Relaxed structures from a DFT study of Mn on Ga's site next to a vacancy of Ga in GaN (P63mc)

They can include metastable forms and reference structures, such as a clean host or a free molecule. Learned potentials proposed many of the starting structures, and made any amorphous part.

A periodic cell (Ga76MnN78, net moment 5 μB), relaxed in HSE06:
155
Lattice="11.1438 -2.7574 5.1846 -1.592 -8.2721 10.3692 6.3679 -5.5148 -10.3692" pbc="T T T"
N 7.977 -6.458 -8.414
Ga 6.368 -7.351 -7.781
N 4.781 -4.589 -5.857
N 6.367 -7.353 -5.826
N 9.55 -7.352 -5.825
N 12.722 -7.353 -5.826
Ga 6.368 -9.189 -5.186
Ga 4.78 -6.422 -5.201
Ga 7.956 -6.425 -5.199
Ga 11.136 -6.433 -5.185
N 6.366 -9.193 -3.224
N 9.554 -9.189 -3.233
N 12.732 -9.193 -3.23
N 15.903 -9.213 -3.228
N 4.776 -6.43 -3.246
N 7.961 -6.432 -3.242
N 11.138 -6.433 -3.23
N 3.186 -3.678 -3.235
N 6.367 -3.688 -3.242
Ga 4.778 -10.121 -2.611
Ga 7.968 -10.112 -2.602
Ga 11.142 -10.112 -2.591
Ga 14.318 -10.122 -2.588
Ga 9.547 -7.351 -2.595
Ga 12.722 -7.36 -2.59
Ga 15.879 -7.366 -2.614
Ga 6.368 -7.343 -2.609
Ga 4.783 -4.591 -2.6
Ga 7.95 -4.593 -2.599
N 7.972 -10.111 -0.651
N 3.191 -7.353 -0.652
N 6.366 -7.353 -0.655
N 6.398 -12.862 -0.623
N 4.776 -10.137 -0.614
N 11.147 -10.108 -0.637
N 14.328 -10.11 -0.634
N 9.551 -7.352 -0.638
N 12.737 -7.351 -0.637
N 4.778 -4.6 -0.641
N 7.961 -4.598 -0.64
N 11.143 -4.594 -0.635
N 3.187 -1.843 -0.639
Mn 4.777 -11.943 0.033
Ga 7.984 -11.945 -0.005
Ga 11.152 -11.947 -0.004
Ga 14.331 -11.949 0
Ga 6.379 -9.196 -0.041
Ga 9.557 -9.189 0.001
Ga 12.737 -9.189 -0.001
Ga 4.779 -6.434 -0.005
Ga 7.959 -6.433 -0.001
Ga 11.144 -6.432 0.002
Ga 14.336 -6.432 -0.003
Ga 3.188 -3.678 -0.003
Ga 6.369 -3.674 -0.01
Ga 9.55 -3.677 0
Ga 1.598 -0.921 0.005
N 4.779 -12.231 1.721
N 9.557 -14.709 1.947
N 7.978 -11.949 1.949
N 2.969 -9.066 1.876
N 6.584 -9.067 1.876
N 6.371 -3.676 1.949
N 14.333 -11.951 1.963
N 11.148 -11.946 1.952
N 9.566 -9.191 1.957
N 12.74 -9.189 1.953
N 1.59 -6.424 1.956
N 4.779 -6.428 1.952
N 7.966 -6.423 1.955
N 11.145 -6.432 1.956
N 3.188 -3.684 1.953
N 9.554 -3.673 1.958
Ga 6.41 -12.884 2.571
Ga 9.566 -12.876 2.592
Ga 12.732 -12.872 2.58
Ga 7.997 -10.139 2.627
Ga 11.156 -10.11 2.597
Ga 14.334 -10.102 2.579
Ga 9.554 -7.351 2.596
Ga 3.196 -7.307 2.627
Ga 6.362 -7.309 2.628
Ga 12.74 -7.35 2.591
Ga 1.59 -4.586 2.595
Ga 4.781 -4.588 2.593
Ga 7.963 -4.586 2.596
Ga 11.144 -4.594 2.597
Ga 3.196 -1.849 2.591
Ga 6.369 -1.84 2.588
N 6.362 -12.863 4.513
N 9.549 -12.868 4.545
N 12.725 -12.869 4.532
N 9.555 -7.351 4.549
N 12.738 -7.353 4.546
N 4.777 -4.594 4.547
N 7.96 -4.594 4.548
N 14.299 -15.616 4.556
N 1.585 -10.109 4.557
N 4.777 -10.094 4.602
N 7.969 -10.109 4.557
N 11.149 -10.109 4.551
N 3.184 -7.34 4.558
N 6.371 -7.341 4.558
N 1.591 -4.593 4.55
N 11.145 -4.589 4.551
Ga 14.318 -11.953 5.143
Ga 4.776 -11.894 5.137
Ga 12.714 -14.701 5.178
Ga 7.951 -11.947 5.181
Ga 11.138 -11.947 5.186
Ga 3.221 -9.207 5.157
Ga 6.333 -9.207 5.158
Ga 9.554 -9.188 5.192
Ga 12.741 -9.19 5.186
Ga 1.592 -6.434 5.189
Ga 4.778 -6.432 5.197
Ga 7.963 -6.434 5.192
Ga 11.146 -6.431 5.185
Ga 3.185 -3.674 5.183
Ga 6.368 -3.676 5.185
Ga 9.55 -3.674 5.191
N 12.718 -14.706 7.132
N 7.953 -11.95 7.134
N 11.13 -11.95 7.141
N 3.173 -9.184 7.142
N 6.38 -9.186 7.143
N 9.557 -9.192 7.144
N 1.591 -6.433 7.142
N 4.778 -6.432 7.147
N 7.96 -6.439 7.144
N 11.142 -6.433 7.139
Ga 4.776 -10.111 7.739
Ga 9.537 -12.868 7.779
Ga 12.699 -12.895 7.811
Ga 1.598 -10.108 7.774
Ga 7.956 -10.108 7.772
Ga 11.146 -10.111 7.78
Ga 0.007 -7.354 7.783
Ga 3.186 -7.359 7.775
Ga 6.37 -7.361 7.777
Ga 9.553 -7.354 7.779
N 4.779 -10.113 9.716
N 7.964 -10.114 9.732
N 11.146 -10.11 9.734
N 3.199 -7.353 9.731
N 6.375 -7.352 9.736
N 9.555 -7.355 9.737
Ga 11.144 -11.947 10.377
Ga 3.191 -9.195 10.357
Ga 6.366 -9.196 10.357
Ga 9.552 -9.196 10.366
N 11.141 -11.947 12.332
N 6.369 -9.194 12.317
N 9.554 -9.197 12.329
Ga 7.956 -10.109 12.963

A periodic cell (Ga76MnN78, charge +1, net moment 2 μB), relaxed in HSE06:
155
Lattice="11.1438 -2.7574 5.1846 -1.592 -8.2721 10.3692 6.3679 -5.5148 -10.3692" pbc="T T T"
N 7.973 -6.454 -8.418
Ga 6.368 -7.358 -7.774
N 4.786 -4.588 -5.866
N 6.37 -7.351 -5.824
N 9.565 -7.349 -5.825
N 12.766 -7.349 -5.824
Ga 6.364 -9.191 -5.185
Ga 9.556 -9.188 -5.185
Ga 4.775 -6.434 -5.198
Ga 7.966 -6.439 -5.195
Ga 11.156 -6.431 -5.183
N 6.358 -9.195 -3.218
N 9.55 -9.191 -3.232
N 12.735 -9.189 -3.229
N 15.913 -9.202 -3.231
N 4.775 -6.428 -3.246
N 7.959 -6.433 -3.242
N 11.142 -6.436 -3.232
N 3.186 -3.677 -3.239
N 6.366 -3.686 -3.232
Ga 4.771 -10.125 -2.611
Ga 7.963 -10.108 -2.604
Ga 11.143 -10.107 -2.591
Ga 14.317 -10.117 -2.59
Ga 9.55 -7.352 -2.596
Ga 15.875 -7.36 -2.622
Ga 6.364 -7.345 -2.607
Ga 12.731 -7.349 -2.592
Ga 4.771 -4.598 -2.591
Ga 7.958 -4.6 -2.588
N 7.961 -10.112 -0.65
N 6.357 -7.364 -0.653
N 6.28 -12.841 -0.623
N 4.778 -10.213 -0.594
N 11.143 -10.11 -0.638
N 14.327 -10.111 -0.639
N 3.203 -7.372 -0.644
N 9.547 -7.355 -0.64
N 12.739 -7.353 -0.64
N 4.775 -4.595 -0.64
N 7.954 -4.602 -0.636
N 11.135 -4.599 -0.636
N 3.177 -1.828 -0.641
Mn 4.783 -11.967 0.017
Ga 7.967 -11.925 0.002
Ga 11.139 -11.946 0
Ga 14.327 -11.949 0
Ga 6.369 -9.2 -0.031
Ga 9.557 -9.189 -0.001
Ga 12.737 -9.191 0
Ga 4.772 -6.436 0.005
Ga 7.954 -6.441 0
Ga 11.143 -6.437 -0.002
Ga 14.328 -6.426 -0.009
Ga 3.183 -3.68 0
Ga 6.365 -3.676 -0.002
Ga 9.547 -3.682 -0.004
Ga 1.58 -0.952 0.01
Ga 3.169 -9.19 0.096
N 4.787 -12.166 1.674
N 7.97 -11.953 1.946
N 6.586 -9.066 1.882
N 9.562 -14.708 1.952
N 11.149 -11.951 1.952
N 14.337 -11.954 1.961
N 9.567 -9.196 1.954
N 12.745 -9.196 1.952
N 3.129 -9.146 1.961
N 1.589 -6.411 1.959
N 4.772 -6.42 1.955
N 7.965 -6.424 1.955
N 11.145 -6.439 1.953
N 3.185 -3.675 1.952
N 6.37 -3.673 1.953
N 9.557 -3.672 1.961
Ga 6.416 -12.896 2.567
Ga 9.573 -12.878 2.595
Ga 12.742 -12.864 2.597
Ga 8.005 -10.139 2.622
Ga 11.162 -10.114 2.598
Ga 14.336 -10.113 2.596
Ga 3.187 -7.385 2.588
Ga 9.553 -7.354 2.593
Ga 12.74 -7.359 2.589
Ga 6.349 -7.297 2.614
Ga 1.591 -4.593 2.594
Ga 4.773 -4.591 2.592
Ga 7.96 -4.585 2.589
Ga 11.144 -4.606 2.588
Ga 3.202 -1.85 2.593
Ga 6.377 -1.84 2.589
N 6.362 -12.863 4.505
N 9.555 -12.867 4.544
N 12.746 -12.866 4.54
N 11.157 -10.114 4.549
N 9.553 -7.355 4.547
N 12.743 -7.36 4.542
N 4.784 -4.587 4.548
N 7.974 -4.575 4.546
N 11.146 -4.607 4.543
N 14.427 -15.593 4.563
N 1.581 -10.109 4.551
N 7.974 -10.114 4.554
N 3.182 -7.331 4.555
N 6.373 -7.332 4.553
N 1.59 -4.584 4.553
N 4.783 -10.098 4.808
Ga 12.734 -14.673 5.195
Ga 4.776 -11.988 5.185
Ga 7.963 -11.953 5.187
Ga 11.152 -11.949 5.198
Ga 3.139 -9.157 5.173
Ga 6.419 -9.154 5.194
Ga 9.573 -9.192 5.193
Ga 12.755 -9.202 5.196
Ga 11.152 -6.452 5.185
Ga 1.588 -6.425 5.177
Ga 4.769 -6.425 5.193
Ga 7.972 -6.422 5.188
Ga 6.372 -3.672 5.189
Ga 9.573 -3.702 5.199
N 12.73 -14.7 7.131
N 7.949 -11.955 7.134
N 11.127 -11.956 7.144
N 3.176 -9.186 7.143
N 6.376 -9.185 7.147
N 9.554 -9.193 7.143
N 1.581 -6.435 7.147
N 4.773 -6.432 7.147
N 7.958 -6.434 7.138
N 11.141 -6.428 7.137
Ga -0.013 -7.352 7.734
Ga 9.55 -12.868 7.776
Ga 12.779 -12.838 7.774
Ga 1.591 -10.113 7.77
Ga 4.774 -10.108 7.765
Ga 7.965 -10.116 7.775
Ga 11.159 -10.116 7.768
Ga 3.181 -7.351 7.774
Ga 9.553 -7.353 7.773
Ga 6.367 -7.347 7.782
N 4.774 -10.109 9.725
N 7.956 -10.115 9.73
N 11.145 -10.11 9.73
N 3.16 -7.352 9.732
N 6.363 -7.352 9.737
N 9.55 -7.349 9.728
Ga 9.552 -9.191 10.339
Ga 11.135 -11.95 10.36
Ga 3.184 -9.194 10.367
Ga 6.367 -9.193 10.364
N 11.138 -11.947 12.329
N 6.38 -9.193 12.33
N 9.553 -9.19 12.3
Ga 7.976 -10.106 12.922

A periodic cell (Ga76MnN78, charge -3, net moment 4 μB), relaxed in HSE06:
155
Lattice="11.1438 -2.7574 5.1846 -1.592 -8.2721 10.3692 6.3679 -5.5148 -10.3692" pbc="T T T"
N 7.961 -6.434 -8.438
Ga 6.374 -7.348 -7.781
N 9.534 -7.359 -5.851
N 6.363 -7.354 -5.825
N 12.747 -7.355 -5.849
N 4.776 -4.598 -5.82
Ga 6.367 -9.189 -5.183
Ga 9.552 -9.171 -5.171
Ga 4.776 -6.432 -5.181
Ga 7.967 -6.428 -5.187
Ga 11.138 -6.426 -5.148
N 11.149 -6.614 -3.305
N 6.357 -9.191 -3.228
N 9.524 -9.21 -3.226
N 12.764 -9.215 -3.224
N 15.93 -9.193 -3.236
N 4.767 -6.441 -3.225
N 7.948 -6.437 -3.237
N 3.169 -3.682 -3.225
N 6.327 -3.686 -3.224
Ga 4.768 -10.111 -2.587
Ga 7.955 -10.11 -2.595
Ga 11.142 -10.081 -2.605
Ga 14.337 -10.111 -2.592
Ga 15.919 -7.353 -2.592
Ga 6.376 -7.345 -2.593
Ga 9.589 -7.312 -2.611
Ga 12.702 -7.32 -2.606
Ga 4.763 -4.597 -2.592
Ga 8.005 -4.577 -2.611
N 6.367 -12.863 -0.64
N 4.782 -10.107 -0.636
N 7.958 -10.108 -0.641
N 11.144 -10.106 -0.645
N 14.331 -10.113 -0.634
N 3.178 -7.358 -0.628
N 6.366 -7.35 -0.636
N 9.546 -7.354 -0.642
N 12.742 -7.36 -0.636
N 4.772 -4.6 -0.634
N 7.954 -4.595 -0.641
N 3.191 -1.84 -0.642
N 11.155 -4.589 -0.444
Ga 4.773 -11.946 -0.001
Ga 7.958 -11.945 -0.009
Ga 11.144 -11.939 0
Ga 14.326 -11.948 0.004
Ga 6.369 -9.188 -0.001
Ga 9.555 -9.176 -0.011
Ga 12.734 -9.182 -0.003
Ga 4.77 -6.438 0.004
Ga 7.972 -6.424 -0.01
Ga 11.145 -6.393 -0.039
Ga 14.318 -6.436 -0.002
Ga 3.184 -3.677 -0.001
Ga 6.378 -3.681 -0.012
Ga 1.587 -0.923 -0.024
N 9.556 -14.709 1.927
N 7.953 -11.945 1.931
N 11.14 -11.947 1.946
N 9.553 -9.194 1.941
N 3.193 -3.663 1.95
N 6.362 -3.677 1.946
N 14.321 -11.952 1.956
N 4.781 -11.949 1.951
N 3.239 -9.194 1.966
N 6.384 -9.187 1.95
N 12.736 -9.202 1.954
N 11.139 -6.465 1.97
N 1.617 -6.388 1.966
N 4.78 -6.43 1.96
N 7.958 -6.432 1.954
N 9.525 -3.661 1.968
Ga 11.141 -4.598 2.519
Ga 6.371 -12.87 2.586
Ga 9.541 -12.872 2.585
Ga 12.723 -12.871 2.614
Ga 4.802 -10.113 2.601
Ga 7.972 -10.111 2.59
Ga 11.138 -10.113 2.613
Ga 14.32 -10.117 2.602
Ga 3.179 -7.356 2.589
Ga 6.373 -7.351 2.594
Ga 9.553 -7.357 2.594
Ga 12.722 -7.361 2.596
Ga 1.602 -4.574 2.595
Ga 4.777 -4.588 2.595
Ga 7.959 -4.589 2.591
Ga 3.189 -1.826 2.585
Ga 6.37 -1.835 2.586
N 6.349 -12.878 4.519
N 9.493 -12.898 4.483
N 12.767 -12.903 4.54
N 7.964 -10.096 4.523
N 11.128 -10.064 4.54
N 6.365 -7.349 4.548
N 4.775 -4.587 4.548
N 7.953 -4.593 4.55
N 11.146 -4.599 4.519
N 14.337 -15.633 4.55
N 1.613 -10.114 4.562
N 4.79 -10.113 4.555
N 3.187 -7.35 4.551
N 12.742 -7.352 4.553
N 9.54 -7.34 4.552
N 1.593 -4.588 4.551
Ga 12.733 -14.708 5.189
Ga 4.786 -11.957 5.198
Ga 7.959 -11.956 5.221
Ga 14.307 -11.963 5.2
Ga 3.192 -9.195 5.187
Ga 6.387 -9.198 5.2
Ga 9.55 -9.191 5.19
Ga 12.714 -9.203 5.2
Ga 1.591 -6.43 5.185
Ga 4.777 -6.426 5.185
Ga 7.956 -6.427 5.188
Ga 11.143 -6.431 5.17
Ga 6.366 -3.655 5.199
Ga 9.559 -3.683 5.169
Mn 11.066 -11.993 5.293
N 12.751 -14.712 7.144
N 7.798 -11.849 7.064
N 11.404 -11.801 7.074
N 3.193 -9.188 7.142
N 9.558 -9.177 7.145
N 6.36 -9.148 7.145
N 1.588 -6.435 7.141
N 4.771 -6.416 7.138
N 7.967 -6.433 7.143
N 11.146 -6.425 7.135
Ga 12.757 -12.87 7.79
Ga 7.97 -10.152 7.762
Ga 1.595 -10.109 7.77
Ga 4.797 -10.118 7.761
Ga 11.154 -10.096 7.789
Ga -0.002 -7.357 7.773
Ga 9.554 -7.357 7.776
Ga 3.187 -7.348 7.769
Ga 6.364 -7.337 7.776
N 4.781 -10.111 9.721
N 7.958 -10.098 9.73
N 11.149 -10.093 9.745
N 3.186 -7.349 9.723
N 6.365 -7.343 9.731
N 9.551 -7.349 9.735
Ga 7.997 -11.965 10.327
Ga 11.121 -11.964 10.342
Ga 3.191 -9.193 10.354
Ga 6.376 -9.193 10.358
Ga 9.547 -9.199 10.366
N 11.17 -11.935 12.344
N 6.365 -9.185 12.31
N 9.547 -9.189 12.327
Ga 7.949 -10.112 12.962

A periodic cell (Ga76MnN78, charge -2, net moment 3 μB), relaxed in HSE06:
155
Lattice="11.1438 -2.7574 5.1846 -1.592 -8.2721 10.3692 6.3679 -5.5148 -10.3692" pbc="T T T"
N 7.961 -6.435 -8.433
Ga 6.375 -7.351 -7.78
N 6.369 -7.352 -5.824
N 12.746 -7.359 -5.845
N 9.548 -7.344 -5.844
N 4.781 -4.596 -5.822
Ga 6.369 -9.189 -5.183
Ga 9.553 -9.17 -5.169
Ga 4.779 -6.433 -5.182
Ga 7.97 -6.427 -5.179
Ga 11.153 -6.44 -5.123
N 11.155 -6.601 -3.283
N 6.359 -9.192 -3.228
N 9.525 -9.208 -3.224
N 12.762 -9.222 -3.223
N 15.93 -9.197 -3.238
N 4.768 -6.44 -3.226
N 7.95 -6.436 -3.233
N 3.171 -3.676 -3.234
N 6.332 -3.684 -3.225
Ga 4.775 -10.117 -2.594
Ga 7.956 -10.113 -2.596
Ga 11.138 -10.086 -2.602
Ga 14.336 -10.115 -2.591
Ga 15.925 -7.363 -2.591
Ga 6.377 -7.345 -2.593
Ga 9.588 -7.312 -2.604
Ga 12.699 -7.34 -2.598
Ga 4.764 -4.595 -2.595
Ga 8.005 -4.578 -2.605
N 6.371 -12.863 -0.635
N 4.777 -10.112 -0.639
N 7.957 -10.114 -0.637
N 11.143 -10.107 -0.639
N 14.334 -10.115 -0.631
N 3.177 -7.359 -0.631
N 6.363 -7.353 -0.636
N 9.544 -7.356 -0.637
N 12.743 -7.364 -0.634
N 4.768 -4.6 -0.637
N 7.95 -4.596 -0.638
N 3.191 -1.839 -0.636
N 11.152 -4.591 -0.463
Ga 4.776 -11.95 0
Ga 14.329 -11.951 0.002
Ga 7.962 -11.949 0
Ga 11.143 -11.94 -0.004
Ga 6.369 -9.19 -0.003
Ga 9.552 -9.177 -0.01
Ga 12.736 -9.186 -0.003
Ga 4.774 -6.435 0.001
Ga 7.969 -6.425 -0.009
Ga 11.143 -6.393 -0.043
Ga 14.318 -6.434 -0.01
Ga 3.184 -3.677 0
Ga 6.374 -3.682 -0.012
Ga 1.587 -0.924 -0.02
N 6.373 -9.19 1.949
N 9.55 -9.194 1.948
N 6.358 -3.677 1.947
N 9.556 -14.696 1.951
N 4.782 -11.951 1.952
N 7.967 -11.951 1.954
N 14.324 -11.955 1.96
N 11.145 -11.944 1.955
N 3.214 -9.198 1.96
N 12.736 -9.201 1.96
N 11.138 -6.464 1.967
N 1.603 -6.407 1.96
N 4.773 -6.433 1.957
N 7.953 -6.434 1.954
N 3.188 -3.668 1.952
N 9.525 -3.665 1.965
Ga 11.14 -4.599 2.52
Ga 6.373 -12.873 2.591
Ga 9.558 -12.863 2.601
Ga 12.732 -12.874 2.596
Ga 4.794 -10.117 2.601
Ga 7.964 -10.109 2.593
Ga 11.138 -10.105 2.595
Ga 14.325 -10.115 2.597
Ga 3.18 -7.356 2.591
Ga 6.369 -7.352 2.593
Ga 9.551 -7.351 2.589
Ga 12.724 -7.354 2.589
Ga 1.597 -4.578 2.595
Ga 4.775 -4.591 2.596
Ga 7.957 -4.589 2.589
Ga 3.187 -1.829 2.591
Ga 6.369 -1.84 2.589
N 14.339 -15.631 4.545
N 6.371 -12.874 4.526
N 1.594 -10.107 4.519
N 7.957 -10.095 4.526
N 3.184 -7.352 4.545
N 12.739 -7.354 4.55
N 6.361 -7.349 4.547
N 9.541 -7.341 4.548
N 1.594 -4.589 4.547
N 4.772 -4.588 4.549
N 7.953 -4.594 4.548
N 11.147 -4.598 4.519
N 9.574 -12.852 4.562
N 12.746 -12.896 4.555
N 4.782 -10.114 4.551
N 11.124 -10.085 4.554
Ga 12.735 -14.73 5.183
Ga 4.791 -11.957 5.2
Mn 11.125 -11.959 5.221
Ga 14.324 -11.956 5.194
Ga 7.955 -11.936 5.246
Ga 3.182 -9.196 5.177
Ga 6.374 -9.193 5.201
Ga 9.53 -9.18 5.184
Ga 12.728 -9.192 5.193
Ga 1.587 -6.435 5.174
Ga 4.773 -6.426 5.187
Ga 7.952 -6.427 5.186
Ga 11.142 -6.429 5.169
Ga 6.366 -3.666 5.2
Ga 9.559 -3.687 5.168
N 11.414 -11.797 6.902
N 12.748 -14.728 7.134
N 7.814 -11.853 7.085
N 3.184 -9.191 7.132
N 9.541 -9.176 7.134
N 6.351 -9.148 7.146
N 1.584 -6.437 7.131
N 4.766 -6.419 7.14
N 7.963 -6.436 7.142
N 11.145 -6.43 7.133
Ga 12.759 -12.908 7.757
Ga 1.594 -10.108 7.774
Ga 4.787 -10.117 7.763
Ga 7.95 -10.147 7.77
Ga 11.123 -10.076 7.756
Ga 0.001 -7.359 7.776
Ga 3.182 -7.351 7.766
Ga 9.55 -7.351 7.776
Ga 6.359 -7.337 7.778
N 4.774 -10.109 9.727
N 7.954 -10.098 9.733
N 11.148 -10.113 9.702
N 3.185 -7.351 9.725
N 9.555 -7.353 9.733
N 6.365 -7.344 9.736
Ga 7.994 -11.969 10.324
Ga 11.111 -11.97 10.346
Ga 3.189 -9.19 10.365
Ga 6.372 -9.194 10.36
Ga 9.548 -9.206 10.357
N 11.169 -11.936 12.34
N 6.365 -9.186 12.318
N 9.553 -9.194 12.318
Ga 7.956 -10.118 12.955

A periodic cell (Ga76MnN78, charge -1, net moment 2 μB), relaxed in HSE06:
155
Lattice="11.1438 -2.7574 5.1846 -1.592 -8.2721 10.3692 6.3679 -5.5148 -10.3692" pbc="T T T"
N 7.948 -6.566 -8.43
Ga 6.397 -7.348 -7.79
N 4.777 -4.596 -5.86
N 6.356 -7.368 -5.821
N 9.564 -7.366 -5.823
N 12.737 -7.357 -5.821
Ga 6.362 -9.2 -5.188
Ga 7.962 -6.491 -5.208
Ga 4.779 -6.439 -5.194
Ga 11.143 -6.435 -5.191
N 6.37 -9.194 -3.232
N 9.553 -9.197 -3.235
N 12.729 -9.2 -3.228
N 15.905 -9.217 -3.234
N 4.775 -6.429 -3.238
N 7.957 -6.445 -3.235
N 11.135 -6.436 -3.231
N 3.185 -3.674 -3.244
N 6.356 -3.671 -3.236
Ga 4.785 -10.11 -2.584
Ga 7.962 -10.112 -2.586
Ga 11.138 -10.118 -2.587
Ga 14.321 -10.125 -2.591
Ga 6.365 -7.354 -2.597
Ga 9.549 -7.36 -2.594
Ga 12.718 -7.361 -2.594
Ga 15.891 -7.391 -2.631
Ga 4.769 -4.594 -2.59
Ga 7.96 -4.598 -2.614
N 7.961 -4.59 -0.652
N 3.183 -1.828 -0.651
N 6.341 -12.85 -0.614
N 4.801 -10.087 -0.626
N 7.965 -10.101 -0.649
N 11.142 -10.115 -0.635
N 14.325 -10.114 -0.636
N 9.555 -7.351 -0.641
N 12.733 -7.358 -0.639
N 3.187 -7.347 -0.639
N 6.373 -7.336 -0.644
N 4.775 -4.589 -0.641
N 11.148 -4.594 -0.641
Mn 4.793 -11.959 0.038
Ga 11.128 -11.956 0.015
Ga 14.323 -11.953 0.005
Ga 3.195 -9.188 0.006
Ga 6.393 -9.178 -0.003
Ga 9.549 -9.194 0.013
Ga 12.731 -9.197 0.004
Ga 4.779 -6.427 0
Ga 7.966 -6.426 -0.006
Ga 11.143 -6.433 0
Ga 14.323 -6.435 -0.014
Ga 3.182 -3.658 0.012
Ga 6.368 -3.673 -0.003
Ga 7.956 -11.938 0.082
Ga 1.583 -0.917 0.081
N 4.518 -11.8 1.725
N 8.072 -11.872 1.94
N 6.387 -9.172 1.948
N 7.968 -6.424 1.949
N 11.155 -6.42 1.95
N 9.556 -3.676 1.949
N 9.56 -14.71 1.955
N 11.178 -11.955 1.962
N 14.342 -11.95 1.961
N 3.174 -9.16 1.957
N 9.573 -9.152 1.959
N 12.74 -9.188 1.956
N 1.587 -6.426 1.952
N 4.786 -6.435 1.953
N 3.204 -3.697 1.959
N 6.376 -3.676 1.951
Ga 9.515 -12.853 2.576
Ga 12.745 -12.869 2.596
Ga 4.796 -10.066 2.552
Ga 7.976 -10.138 2.579
Ga 11.138 -10.116 2.585
Ga 14.328 -10.109 2.592
Ga 3.181 -7.331 2.589
Ga 6.38 -7.346 2.589
Ga 9.564 -7.339 2.594
Ga 12.737 -7.349 2.592
Ga 1.591 -4.578 2.582
Ga 4.782 -4.595 2.589
Ga 7.963 -4.591 2.592
Ga 11.151 -4.589 2.598
Ga 3.152 -1.809 2.575
Ga 6.361 -1.833 2.592
N 9.573 -12.873 4.549
N 1.592 -10.11 4.54
N 4.776 -10.114 4.508
N 7.969 -10.096 4.548
N 11.15 -10.11 4.546
N 6.366 -7.359 4.545
N 3.183 -7.348 4.545
N 9.555 -7.346 4.548
N 12.739 -7.346 4.545
N 1.591 -4.597 4.545
N 4.782 -4.603 4.546
N 7.952 -4.609 4.545
N 11.141 -4.597 4.535
N 14.321 -15.657 4.558
N 12.754 -12.873 4.553
N 6.372 -12.87 4.808
Ga 12.74 -14.713 5.189
Ga 11.157 -11.951 5.177
Ga 4.737 -11.928 5.173
Ga 8.012 -11.925 5.162
Ga 3.183 -9.187 5.169
Ga 6.373 -9.199 5.174
Ga 9.559 -9.183 5.18
Ga 12.737 -9.183 5.182
Ga 1.589 -6.431 5.185
Ga 4.778 -6.436 5.185
Ga 7.959 -6.442 5.186
Ga 11.148 -6.424 5.196
Ga 3.19 -3.683 5.177
Ga 6.369 -3.68 5.185
Ga 9.553 -3.703 5.183
N 12.704 -14.712 7.141
N 7.967 -11.948 7.136
N 11.147 -11.948 7.137
N 3.185 -9.192 7.122
N 6.36 -9.197 7.131
N 9.545 -9.202 7.138
N 11.117 -6.465 7.144
N 1.585 -6.436 7.14
N 4.77 -6.439 7.138
N 7.948 -6.447 7.141
Ga 9.556 -12.87 7.772
Ga 12.74 -12.869 7.768
Ga 1.592 -10.106 7.779
Ga 4.769 -10.106 7.78
Ga 7.955 -10.114 7.773
Ga 11.144 -10.108 7.771
Ga 3.176 -7.355 7.783
Ga 6.358 -7.36 7.78
Ga 9.544 -7.365 7.778
Ga -0.003 -7.349 7.789
N 4.775 -10.108 9.73
N 7.957 -10.11 9.729
N 11.142 -10.109 9.729
N 3.174 -7.356 9.722
N 6.363 -7.356 9.734
N 9.543 -7.361 9.735
Ga 7.96 -11.949 10.364
Ga 11.145 -11.945 10.368
Ga 3.174 -9.185 10.377
Ga 6.365 -9.192 10.375
Ga 9.548 -9.195 10.371
N 11.147 -11.938 12.322
N 6.376 -9.196 12.33
N 9.55 -9.192 12.328
Ga 7.961 -10.116 12.968
